Relaxed surfaces of Ca2NiGe2 (C2/m)

Miller indices refer to the conventional cell with roughly a = 10.6 Å, b = 4.2 Å, c = 10.2 Å, beta = 118.7°. A slab's termination, or an adsorbate's site, needn't be the most stable one. Unless it was free, the lattice is the bulk crystal's, which may come from another functional.

A (20-1) slab (12 Ca, 12 Ge and 6 Ni atoms), relaxed in PBEsol:
30
Lattice="4.2401 0 0 2.12 8.9865 0 0 0 29.0465" pbc="T T F"
Ca 2.12 6.046 7.59
Ca 4.24 1.075 7.772
Ge 4.24 3.99 8.189
Ge 4.24 7.939 8.449
Ni 2.12 3.193 8.817
Ni 4.24 5.851 9.75
Ge 2.12 1.068 9.935
Ge 2.12 4.993 10.519
Ca 2.12 7.967 10.634
Ca 4.24 2.884 11.018
Ca 4.24 5.879 12.793
Ca 2.12 0.815 13.109
Ge 2.12 3.787 13.253
Ge 2.12 7.704 13.788
Ni 4.24 3.024 14.064
Ni 2.12 5.544 14.983
Ge 4.24 0.864 15.258
Ge 4.24 4.781 15.794
Ca 4.24 7.753 15.937
Ca 2.12 2.689 16.253
Ca 2.12 5.683 18.028
Ca 4.24 0.601 18.412
Ge 4.24 3.575 18.527
Ge 4.24 7.5 19.112
Ni 2.12 2.716 19.297
Ni 4.24 5.374 20.23
Ge 2.12 0.629 20.598
Ge 2.12 4.578 20.858
Ca 2.12 7.493 21.275
Ca 4.24 2.522 21.456

A (001) slab (8 Ca, 8 Ge and 4 Ni atoms), relaxed in PBEsol with the first 9 atoms held:
20
Lattice="4.2401 0 0 2.12 5.2869 0 0 0 31.1126" pbc="T T F"
Ge 4.24 1.041 12.409
Ca 4.24 4.186 12.541
Ca 2.12 1.813 14.491
Ge 2.12 4.958 14.623
Ca 4.24 4.029 16.489
Ni 4.24 0.949 16.725
Ge 2.12 1.784 17.461
Ge 2.12 4.571 18.55
Ni 2.12 0.119 19.286
Ca 2.12 3.811 7.483
Ni 2.12 0.634 8.299
Ge 4.24 1.587 8.309
Ge 4.24 4.053 9.624
Ni 2.12 5.143 10.054
Ca 2.12 2.015 10.607
Ca 4.24 2.305 19.553
Ge 2.12 1.345 21.425
Ca 2.12 4.473 21.543
Ge 4.24 5.267 23.524
Ca 4.24 2.131 23.634

A (110) slab (12 Ca, 12 Ge and 6 Ni atoms), relaxed in PBEsol:
30
Lattice="5.6962 0 0 1.1194 9.1651 0 0 0 26.5734" pbc="T T F"
Ca 4.406 3.419 7.68
Ca 1.489 0.786 8.207
Ge 1.662 3.755 8.812
Ni 5.798 5.434 9.113
Ge 4.378 0.785 9.197
Ge 1.052 7.596 9.253
Ni 5.629 2.746 10.123
Ge 4.011 4.541 10.319
Ca 3.943 7.484 10.461
Ca 2.633 2.187 11.343
Ca 1.165 5.378 11.515
Ca 5.494 0.033 11.931
Ge 5.417 2.987 12.533
Ni 3.879 4.899 12.632
Ge 3.825 9.071 13.215
Ge 5.072 6.895 13.359
Ni 3.898 1.902 13.941
Ge 2.361 3.814 14.04
Ca 2.284 6.768 14.642
Ca 0.916 1.423 15.058
Ca 5.144 4.614 15.23
Ca 4.953 8.482 16.112
Ge 3.767 2.26 16.255
Ni 2.148 4.055 16.45
Ge 2.149 8.37 17.321
Ge 3.4 6.016 17.376
Ni 1.979 1.367 17.46
Ge 0.419 3.046 17.762
Ca 6.288 6.015 18.366
Ca 3.372 3.382 18.893

A (112) slab (16 Ca, 16 Ge and 8 Ni atoms), relaxed in PBEsol:
40
Lattice="5.6962 0 0 -1.4205 13.2228 0 0 0 24.5412" pbc="T T F"
Ge 2.662 7.996 7.638
Ge 1.414 2.281 7.691
Ca 2.67 4.917 7.726
Ca 4.112 10.584 7.879
Ca -0.147 7.19 8.357
Ni 5.474 0.989 8.636
Ni -0.15 3.705 8.669
Ca 1.216 12.829 8.709
Ge 1.354 9.856 8.785
Ge 3.686 2.357 9.075
Ge 1.014 5.097 10.223
Ge 4.099 12.529 10.206
Ca 2.51 7.756 10.619
Ca 1.1 2.075 10.742
Ni 2.481 10.913 10.699
Ni 3.964 0.986 11.078
Ca 3.915 4.315 11.201
Ca -0.372 9.901 11.299
Ge -0.237 6.962 11.495
Ge 0.96 12.543 11.731
Ge 2.399 9.793 12.81
Ge 5.016 2.151 13.046
Ca 3.731 12.435 13.243
Ca 0.863 4.798 13.34
Ni 0.815 8.126 13.463
Ca 3.679 7.037 13.799
Ni 0.877 11.422 13.842
Ca 2.269 1.357 13.922
Ge 3.765 4.015 14.318
Ge -0.741 9.806 14.335
Ge 1.093 6.755 15.466
Ca 2.142 9.506 15.832
Ge 2.004 12.48 15.756
Ni 4.929 5.407 15.873
Ni -0.695 8.124 15.905
Ca 4.925 1.922 16.185
Ca -0.754 11.751 16.663
Ca 2.109 4.196 16.815
Ge 3.365 6.832 16.85
Ge 2.117 1.117 16.903

A (11-3) slab (16 Ca, 16 Ge and 8 Ni atoms), relaxed in PBEsol:
40
Lattice="5.6962 0 0 2.0813 13.4185 0 0 0 24.7614" pbc="T T F"
Ca 1.361 1.043 7.936
Ni 5.577 3.801 8.085
Ge 3.46 11.38 8.168
Ca 2.805 4.644 8.327
Ca 5.115 8.934 8.336
Ge 4.296 1.923 8.573
Ge 5.737 6.033 8.622
Ge 2.197 7.548 8.569
Ca 6.388 12.298 8.622
Ni 2.292 9.721 9.316
Ni 3.93 6.71 10.098
Ge 5.538 0.842 10.615
Ca 5.508 3.961 10.74
Ge 6.519 10.442 10.998
Ge 3.746 8.852 11.109
Ca 3.618 11.896 11.082
Ca 6.662 7.444 11.246
Ca 2.798 1.872 11.31
Ge 2.714 4.985 11.369
Ni 6.442 12.602 11.924
Ni 2.297 9.589 12.837
Ge 3.944 3.788 13.392
Ca 5.692 1.329 13.516
Ca 3.86 6.902 13.452
Ca 5.121 10.296 13.679
Ge 4.994 13.34 13.653
Ge 2.22 11.75 13.763
Ca 1.15 4.812 14.022
Ge 6.816 7.931 14.146
Ni 2.728 2.063 14.663
Ni 6.447 12.471 15.445
Ge 0.921 2.74 16.139
Ca 2.351 9.894 16.14
Ge 4.461 1.225 16.193
Ge 2.362 6.85 16.189
Ca 3.853 4.129 16.434
Ca 3.624 13.258 16.425
Ge 5.28 10.812 16.593
Ni 1.081 4.972 16.676
Ca 5.297 7.73 16.826

A (31-3) slab (20 Ca, 20 Ge and 10 Ni atoms), relaxed in PBEsol:
50
Lattice="8.2706 0 0 3.6072 9.973 0 0 0 26.2376" pbc="T T F"
Ca 10.914 8.616 7.702
Ge 9.41 4.1 7.839
Ge 5.59 8.485 7.988
Ca 7.749 6.534 8.109
Ca 4.16 3.515 8.152
Ge 6.396 1.469 8.502
Ni 4.716 6.407 8.547
Ca 1.07 1.309 8.662
Ni 7.258 3.64 8.723
Ge 2.481 5.922 9.006
Ca 7.726 9.779 9.862
Ge 5.993 5.177 10.03
Ni 9.784 7.565 10.395
Ge 10.676 9.853 10.409
Ge 2.945 2.529 10.813
Ca 8.928 4.448 10.835
Ni 3.777 4.886 10.833
Ca 4.607 7.906 10.778
Ca 5.914 2.541 11.296
Ge 7.706 7.161 11.408
Ge 2.582 6.343 12.305
Ca 0.808 1.042 12.57
Ge 3.84 0.962 12.721
Ni 6.612 8.662 12.869
Ca 9.672 9.016 13.068
Ca 5.704 5.675 13.169
Ni 8.765 6.028 13.368
Ge 7.93 3.756 13.517
Ca 2.69 3.676 13.668
Ge 4.524 8.348 13.932
Ge 7.671 7.529 14.83
Ca 5.855 2.176 14.941
Ca 2.842 0.269 15.403
Ge 8.825 2.189 15.425
Ni 11.6 9.804 15.404
Ca 2.499 6.785 15.46
Ge 4.7 4.837 15.828
Ni 5.593 7.126 15.843
Ge 9.383 9.514 16.207
Ca 7.651 4.911 16.375
Ge 4.625 8.769 17.232
Ni 4.512 1.078 17.515
Ca 2.429 3.409 17.576
Ge 5.374 3.248 17.736
Ni 10.661 8.283 17.691
Ca 7.609 1.202 18.086
Ca 7.627 8.156 18.129
Ge 9.787 6.205 18.249
Ge 2.36 0.618 18.399
Ca 4.462 6.075 18.535

A (31-1) slab (16 Ca, 16 Ge and 8 Ni atoms), relaxed in PBEsol:
40
Lattice="8.2706 0 0 1.8579 9.0444 0 0 0 24.766" pbc="T T F"
Ca 2.918 5.872 7.935
Ge 6.284 1.047 8.001
Ca 0.906 0.871 8.174
Ni 8.126 5.602 8.156
Ge 5.959 4.921 8.387
Ca 6.101 7.897 8.408
Ge 9.057 7.751 8.578
Ge 1.127 3.739 8.744
Ca 4.023 2.709 8.797
Ni 7.154 3.01 9.082
Ni 4.731 5.485 10.293
Ge 2.946 0.656 10.567
Ca 7.908 5.619 10.742
Ge 2.627 4.581 10.84
Ca 5.956 0.499 10.939
Ge 5.864 3.453 11.117
Ca 2.679 7.571 11.148
Ge 5.68 7.432 11.387
Ca 0.708 2.42 11.536
Ni 3.773 2.612 11.826
Ni 1.584 5.136 12.94
Ca 4.648 5.328 13.23
Ge 7.947 0.316 13.379
Ca 2.677 0.177 13.618
Ge 7.763 4.295 13.649
Ca 7.671 7.249 13.827
Ge 2.73 3.167 13.926
Ca 5.719 2.129 14.024
Ge 2.411 7.092 14.199
Ni 0.626 2.263 14.473
Ni 6.473 4.738 15.684
Ge 4.23 4.009 16.022
Ca 1.333 5.039 15.969
Ge 6.428 9.041 16.188
Ge 7.668 2.827 16.379
Ca 9.384 8.895 16.358
Ni 5.501 2.146 16.61
Ca 4.451 6.877 16.592
Ca 2.438 1.876 16.831
Ge 7.343 6.701 16.765

A (11-2) slab (16 Ca, 16 Ge and 8 Ni atoms), relaxed in PBEsol:
40
Lattice="5.6962 0 0 -2.0368 10.8195 0 0 0 27.8313" pbc="T T F"
Ge 4.38 5.168 7.84
Ca 1.324 6.492 7.858
Ge -0.53 8.841 8.212
Ca 1.375 1.144 8.746
Ni 3.962 7.074 9.047
Ca 2.345 9.689 8.969
Ni -0.221 3.78 9.261
Ge 4.29 1.806 9.681
Ca 2.612 4.329 10.196
Ge -0.267 5.785 10.517
Ge 2.378 7.3 10.797
Ca -0.501 8.718 11.222
Ge 5.54 0.303 11.424
Ca -0.219 3.28 12.17
Ni 2.32 9.169 12.225
Ca 2.768 1.085 12.293
Ni 3.895 6.062 12.341
Ge 2.713 4.084 13.117
Ca 1.038 6.522 13.406
Ge 3.807 7.935 13.794
Ge 0.814 9.47 14.037
Ca 5.62 0.064 14.426
Ge 3.945 2.502 14.714
Ni 2.763 0.524 15.491
Ca 3.89 5.501 15.538
Ni 2.301 8.237 15.607
Ca 1.181 3.307 15.661
Ge 1.118 6.283 16.408
Ca -0.574 8.688 16.609
Ge 2.244 10.106 17.034
Ge 1.228 0.802 17.314
Ca 4.046 2.257 17.635
Ge 2.368 4.78 18.15
Ni 1.183 2.806 18.57
Ni 0.659 10.331 18.784
Ca 2.277 7.717 18.862
Ca -0.413 5.442 19.085
Ge -0.545 8.565 19.62
Ca 5.334 0.094 19.974
Ge 2.278 1.418 19.991

A (31-2) slab (16 Ca, 16 Ge and 8 Ni atoms), relaxed in PBEsol:
40
Lattice="8.2706 0 0 -1.4028 9.126 0 0 0 24.9352" pbc="T T F"
Ge 6.282 1.373 7.845
Ge 1.155 4.095 7.818
Ca 0.938 1.233 7.997
Ca 4.153 3.451 7.996
Ni 7.266 3.371 8.562
Ca -0.456 6.346 8.822
Ca 2.801 8.471 8.804
Ge 5.753 8.39 8.984
Ni 4.76 6.171 9.092
Ge 2.514 5.553 9.418
Ge 6.007 4.522 10.216
Ge 2.979 1.757 10.294
Ca 5.948 1.643 10.792
Ca 0.706 3.618 10.82
Ni 3.785 4.046 10.94
Ni 1.533 6.701 11.225
Ca -0.558 8.934 11.511
Ca 4.638 6.945 11.594
Ge 2.425 8.922 11.782
Ge -0.527 6.003 12.147
Ge 2.623 5.059 12.788
Ge -0.329 2.14 13.154
Ca 5.729 4.117 13.341
Ca 2.653 2.128 13.425
Ni 0.563 4.36 13.71
Ni 6.581 7.015 13.995
Ca 5.821 0.292 14.143
Ca 1.39 7.443 14.116
Ge 0.52 0.178 14.641
Ge 4.36 6.539 14.719
Ge -0.418 5.508 15.517
Ni 5.607 4.89 15.843
Ge 4.614 2.672 15.951
Ca 7.566 2.59 16.132
Ca 2.552 4.715 16.113
Ni 3.1 7.69 16.373
Ca 2.561 0.702 16.938
Ca 6.214 7.61 16.94
Ge 5.487 0.562 17.091
Ge 0.941 6.966 17.117

A (311) slab (20 Ca, 20 Ge and 10 Ni atoms), relaxed in PBEsol:
50
Lattice="8.2706 0 0 0.1085 11.0866 0 0 0 24.5649" pbc="T T F"
Ca 2.825 4.518 7.494
Ca 5.817 9.36 7.567
Ge 5.764 4.388 7.737
Ge 2.978 10.349 7.95
Ge 7.655 0.52 8.132
Ni 1.598 1.189 8.187
Ca 4.747 1.589 8.2
Ca 7.834 6.493 8.197
Ge 4.878 6.659 8.175
Ni 0.749 9.731 8.232
Ca 7.721 3.031 9.62
Ca 2.606 7.838 9.67
Ge 2.471 2.693 9.802
Ge 7.768 8.849 9.986
Ni 6.637 11.056 10.135
Ge 1.55 5.14 10.182
Ni 5.632 7.881 10.165
Ge 4.502 10.062 10.213
Ca 4.535 4.825 10.504
Ca 1.494 11.06 10.61
Ca 7.594 6.273 11.867
Ca 4.419 1.383 11.952
Ge 7.405 1.169 12.069
Ni 2.352 6.239 12.24
Ge 4.475 7.302 12.163
Ni 3.459 9.534 12.325
Ge 1.337 8.471 12.402
Ge 6.569 3.518 12.496
Ca 1.284 3.303 12.613
Ca 6.488 9.5 12.698
Ca 4.317 4.713 13.955
Ca 1.276 10.948 14.061
Ni 7.445 4.717 14.43
Ge 1.31 5.711 14.352
Ni 0.179 7.892 14.4
Ge 4.261 10.633 14.382
Ge 6.314 6.924 14.579
Ge 3.233 1.993 14.762
Ca 6.253 1.656 14.945
Ca 3.205 7.935 14.895
Ni 5.063 6.042 16.333
Ca 0.956 3.097 16.364
Ni 4.105 3.497 16.378
Ge 6.319 4.166 16.433
Ge 0.933 9.114 16.39
Ca 6.248 9.28 16.367
Ge 2.833 5.424 16.615
Ge 8.21 0.298 16.828
Ca 8.266 6.413 16.998
Ca 2.878 0.168 17.071

A (22-1) slab (24 Ca, 24 Ge and 12 Ni atoms), relaxed in PBEsol:
60
Lattice="5.6962 0 0 0.6607 17.9609 0 0 0 26.1466" pbc="T T F"
Ca 4.423 3.493 7.52
Ca 5.038 16.904 7.473
Ge 5.026 13.981 7.637
Ge 0.543 10.163 7.947
Ge 0.929 7.887 8.433
Ca 2.179 14.758 8.526
Ca 1.474 1.1 8.649
Ni 5.782 5.742 8.601
Ni 0.574 12.309 8.605
Ge 1.697 4.073 8.66
Ca 3.626 11.772 9.364
Ge 4.361 1.24 9.511
Ca 3.834 8.081 9.52
Ge 3.959 5.142 9.893
Ni 5.117 14.656 9.886
Ni 5.627 3.343 10.107
Ge 0.655 16.782 10.102
Ge 0.889 12.941 10.766
Ca 0.845 9.974 10.936
Ca 1.128 6.167 10.982
Ca 3.558 16.959 11.345
Ca 2.671 3.025 11.402
Ge 3.44 13.985 11.506
Ge 3.75 10.138 11.9
Ni 3.856 5.886 12.12
Ca 5.51 1.022 12.333
Ge 5.436 4.025 12.432
Ni 4.948 12.286 12.408
Ge 5.005 7.98 12.498
Ca 0.605 15.086 12.678
Ca 2.137 12 13.468
Ge 2.772 1.146 13.648
Ge 2.342 5.1 13.714
Ni 3.49 14.801 13.738
Ca 2.267 8.104 13.813
Ni 3.921 3.239 14.026
Ge 4.689 16.949 14.247
Ge 4.998 13.102 14.64
Ca 5.106 6.101 14.745
Ca 4.881 10.128 14.801
Ca 0.953 2.958 15.165
Ca 1.897 17.113 15.211
Ge 1.853 14.146 15.38
Ni 2.15 5.783 16.039
Ge 2.087 10.305 16.045
Ge 3.819 3.983 16.254
Ni 3.321 12.431 16.261
Ca 3.943 1.045 16.626
Ge 3.417 7.885 16.636
Ca 4.812 15.315 16.782
Ni 1.996 3.384 17.545
Ge 0.384 5.053 17.487
Ca 0.608 8.026 17.497
Ni 2.168 14.778 17.541
Ca 0.563 12.329 17.62
Ge 1.152 1.238 17.714
Ge 2.199 16.924 18.2
Ge 3.412 13.106 18.51
Ca 3.354 5.632 18.627
Ca 3.4 10.183 18.674

A (312) slab (24 Ca, 24 Ge and 12 Ni atoms), relaxed in PBEsol:
60
Lattice="8.2706 0 0 3.3692 12.865 0 0 0 25.7364" pbc="T T F"
Ca 1.844 0.249 7.301
Ca 7.264 2.672 7.532
Ge 4.446 3.671 8.048
Ni 2.255 3.011 8.21
Ge 10.815 12.675 8.162
Ge 9.19 4.84 8.457
Ca 4.126 9.275 8.482
Ni 3.123 5.534 8.625
Ca 6.219 6.008 8.638
Ge 7.085 8.869 8.662
Ge 6.335 11.136 9.434
Ca 4.213 0.966 9.508
Ca 9.223 10.75 9.636
Ge 0.943 1.923 9.764
Ni 7.025 1.066 10.071
Ge 5.931 3.193 10.277
Ca 9.182 7.146 10.317
Ni 8.051 4.119 10.37
Ge 3.959 6.859 10.409
Ca 2.922 3.993 10.822
Ca 4.086 11.959 11.107
Ge 3.025 9.164 11.298
Ca 6.006 8.873 11.471
Ni 7.14 11.85 11.688
Ge 9.316 12.817 11.88
Ge 2.754 1.137 12.193
Ni 4.911 2.169 12.234
Ca 5.932 5.221 12.403
Ge 8.935 4.955 12.462
Ca 7.935 2.17 12.606
Ca 9.061 9.973 13.131
Ca 2.794 6.922 13.333
Ge 8.061 7.188 13.274
Ni 3.815 9.974 13.503
Ge 5.971 11.006 13.543
Ge 11.049 12.191 13.856
Ni 1.585 0.293 14.048
Ca 2.72 3.27 14.266
Ge 5.7 2.979 14.438
Ca 4.64 0.184 14.629
Ca 5.803 8.15 14.914
Ge 4.767 5.284 15.328
Ca 7.814 4.997 15.419
Ni 8.945 8.024 15.366
Ge 2.795 8.95 15.46
Ni 9.971 11.077 15.666
Ge 7.783 10.22 15.973
Ca 7.773 1.393 16.101
Ca 4.513 11.177 16.228
Ge 2.391 1.007 16.302
Ge 1.64 3.274 17.074
Ca 2.506 6.135 17.099
Ni 5.602 6.609 17.111
Ca 4.6 2.868 17.255
Ge 7.806 7.303 17.28
Ni 6.47 9.132 17.526
Ge 9.551 12.333 17.575
Ge 4.28 8.472 17.688
Ca 9.732 9.471 18.204
Ca 6.881 11.894 18.435
